Relaxed crystal structures

LaGaAs2 (Pnma), relaxed in HSE06:
{"group": "Pnma", "cell": {"a": 7.125, "b": 4.021, "c": 13.894}, "sites": [["La", "4c", 0.6411, 0.75, 0.3493], ["Ga", "4c", 0.0782, 0.25, 0.4132], ["As", "4c", 0.25, 0.75, 0.4736], ["As", "4c", 0.908, 0.25, 0.2629]]}

AcGaAs2 (Pnma), relaxed in HSE06:
{"group": "Pnma", "cell": {"a": 7.441, "b": 4.118, "c": 14.13}, "sites": [["Ac", "4c", 0.6703, 0.75, 0.3537], ["Ga", "4c", 0.1603, 0.25, 0.3943], ["As", "4c", 0.2812, 0.75, 0.467], ["As", "4c", 0.946, 0.25, 0.2685]]}

GaAs (P42/mnm), relaxed in HSE06:
{"group": "P4_2/mnm", "cell": {"a": 6.942, "c": 4.023}, "sites": [["Ga", "4g", 0.3241, 0.6759, 0], ["As", "4f", 0.3176, 0.3176, 0]]}

KGaTe2 (I4/mcm), relaxed in HSE06:
{"group": "I4/mcm", "cell": {"a": 8.663, "c": 7.01}, "sites": [["K", "4a", 0, 0, 0.25], ["Ga", "4b", 0, 0.5, 0.25], ["Te", "8h", 0.1626, 0.6626, 0]]}

KGaPo2 (I4/mcm), relaxed in HSE06:
{"group": "I4/mcm", "cell": {"a": 8.849, "c": 7.192}, "sites": [["K", "4a", 0, 0, 0.25], ["Ga", "4b", 0, 0.5, 0.25], ["Po", "8h", 0.1666, 0.6666, 0]]}

CsGaPo2 (I4/mcm), relaxed in HSE06:
{"group": "I4/mcm", "cell": {"a": 9.402, "c": 7.394}, "sites": [["Cs", "4a", 0, 0, 0.25], ["Ga", "4b", 0, 0.5, 0.25], ["Po", "8h", 0.1541, 0.6541, 0]]}

RbGaPo2 (I4/mcm), relaxed in HSE06:
{"group": "I4/mcm", "cell": {"a": 9.106, "c": 7.275}, "sites": [["Rb", "4a", 0, 0, 0.25], ["Ga", "4b", 0, 0.5, 0.25], ["Po", "8h", 0.1607, 0.6607, 0]]}

RbGaPo2 (C2/c), relaxed in HSE06:
{"group": "C2/c", "cell": {"a": 12.301, "b": 12.278, "c": 17.924, "beta": 101.96}, "sites": [["Rb", "8f", 0.0419, 0.1989, 0.4], ["Rb", "8f", 0.2143, 0.443, 0.1159], ["Ga", "8f", 0.0957, 0.1733, 0.665], ["Ga", "8f", 0.1501, 0.4217, 0.8306], ["Po", "4e", 0, 0.4384, 0.25], ["Po", "4e", 0, 0.9657, 0.25], ["Po", "8f", 0.0701, 0.2874, 0.9283], ["Po", "8f", 0.1892, 0.0386, 0.5727], ["Po", "8f", 0.2397, 0.1995, 0.2569]]}

RbGaPo2 (C2/c), relaxed in HSE06:
{"group": "C2/c", "cell": {"a": 9.007, "b": 12.355, "c": 7.007, "beta": 119.42}, "sites": [["Rb", "4e", 0, 0.3752, 0.25], ["Ga", "4e", 0, 0.9985, 0.25], ["Po", "8f", 0.1899, 0.1205, 0.1243]]}
